Relaxed crystal structures

HI3O8 (P21/c), relaxed in r2SCAN+D4:
{"group": "P2_1/c", "cell": {"a": 7.547, "b": 7.629, "c": 13.584, "beta": 123.6}, "sites": [["H", "4e", 0.2224, 0.0475, 0.1343], ["I", "4e", 0.1446, 0.723, 0.9059], ["I", "4e", 0.239, 0.2316, 0.8978], ["I", "4e", 0.4378, 0.0511, 0.6897], ["O", "4e", 0.041, 0.5703, 0.4137], ["O", "4e", 0.0555, 0.7462, 0.7399], ["O", "4e", 0.1678, 0.1759, 0.4938], ["O", "4e", 0.2494, 0.1157, 0.7256], ["O", "4e", 0.3079, 0.0598, 0.3646], ["O", "4e", 0.3187, 0.6573, 0.1222], ["O", "4e", 0.3731, 0.0472, 0.1575], ["O", "4e", 0.403, 0.6979, 0.4461]]}

LiIO3 (P63), relaxed in r2SCAN+D4:
{"group": "P6_3", "cell": {"a": 5.446, "c": 5.083}, "sites": [["Li", "2a", 0, 0, 0.0764], ["I", "2b", "1/3", "2/3", 0.0058], ["O", "6c", 0.2479, 0.3402, 0.8366]]}

H5IO3 (Pna21), relaxed in r2SCAN+D4:
{"group": "Pna2_1", "cell": {"a": 13.598, "b": 6.068, "c": 6.252}, "sites": [["I", "4a", 0.2385, 0.987, 0.26], ["O", "4a", 0.0981, 0.8956, 0.3592], ["O", "4a", 0.0958, 0.5953, 0.6585], ["O", "4a", -0.0003, 0.7542, 0.0106], ["H", "4a", 0.0648, 0.8425, 0.2282], ["H", "4a", 0.9612, 0.8804, 0.9548], ["H", "4a", 0.0991, 0.7062, 0.5397], ["H", "4a", 0.0382, 0.7009, 0.8879], ["H", "4a", 0.0634, 0.4614, 0.599]]}

H5IO3 (P21), relaxed in r2SCAN+D4:
{"group": "P2_1", "cell": {"a": 6.641, "b": 7.429, "c": 4.513, "beta": 111.17}, "sites": [["I", "2a", -0.01, 0.003, -0.0066], ["O", "2a", 0.0038, 0.2522, 0.268], ["O", "2a", 0.4015, 0.1983, 0.6764], ["O", "2a", 0.4096, 0.8261, 0.72], ["H", "2a", 0.1485, 0.2409, 0.4431], ["H", "2a", 0.4131, 0.0663, 0.6945], ["H", "2a", 0.4831, 0.2357, 0.542], ["H", "2a", 0.485, 0.7842, 0.9399], ["H", "2a", 0.2591, 0.7926, 0.6723]]}

H3IO3·H2O (P21), relaxed in r2SCAN+D4:
{"group": "P2_1", "cell": {"a": 5.54, "b": 8.464, "c": 5.077, "beta": 90.39}, "sites": [["I", "2a", -0.0193, 0.003, -0.0451], ["O", "2a", 0.0487, 0.2884, 0.1766], ["O", "2a", 0.3307, 0.9979, 0.7615], ["O", "2a", 0.6593, -0.018, 0.1307], ["O", "2a", 0.3969, 0.2687, 0.4996], ["H", "2a", 0.1889, 0.2837, 0.3124], ["H", "2a", 0.3885, 0.1624, 0.5805], ["H", "2a", 0.377, 0.3448, 0.6469], ["H", "2a", 0.3588, 0.8979, 0.6717], ["H", "2a", 0.5302, -0.0082, -0.0086]]}

H2AsIO4 (P2/c), relaxed in r2SCAN+D4:
{"group": "P2/c", "cell": {"a": 7.046, "b": 4.475, "c": 8.617, "beta": 111.74}, "sites": [["I", "2d", 0.5, 0, 0], ["As", "2e", 0, 0.1216, 0.25], ["O", "4g", 0.167, 0.0938, 0.8996], ["O", "4g", 0.8792, 0.6423, 0.8383], ["H", "4g", 0.871, 0.7329, 0.9409]]}

H4BIO4 (P21), relaxed in r2SCAN+D4:
{"group": "P2_1", "cell": {"a": 8.21, "b": 7.193, "c": 4.553, "beta": 98.45}, "sites": [["I", "2a", -0.0171, 0.002, -0.0029], ["B", "2a", 0.3866, 0.003, 0.5366], ["O", "2a", -0.0056, 0.2511, 0.2788], ["O", "2a", 0.301, 0.1647, 0.5566], ["O", "2a", 0.3158, 0.833, 0.5687], ["O", "2a", 0.5464, -0.0048, 0.4855], ["H", "2a", 0.0997, 0.2298, 0.4112], ["H", "2a", 0.2005, 0.8289, 0.5955], ["H", "2a", 0.5999, 0.1157, 0.4651], ["H", "2a", 0.3626, 0.2813, 0.5445]]}

H5IO3 (Pc), relaxed in r2SCAN+D4:
{"group": "Pc", "cell": {"a": 6.935, "b": 4.411, "c": 7.849, "beta": 111.74}, "sites": [["I", "2a", 0, 0.0003, 0], ["O", "2a", 0.0039, 0.2348, 0.2507], ["O", "2a", 0.4167, 0.2792, 0.3818], ["O", "2a", 0.557, 0.2457, 0.1021], ["H", "2a", 0.1523, 0.2984, 0.2992], ["H", "2a", 0.4655, 0.1001, 0.4598], ["H", "2a", 0.4706, 0.4555, 0.4639], ["H", "2a", 0.5078, 0.2571, 0.2051], ["H", "2a", 0.7061, 0.2756, 0.1562]]}
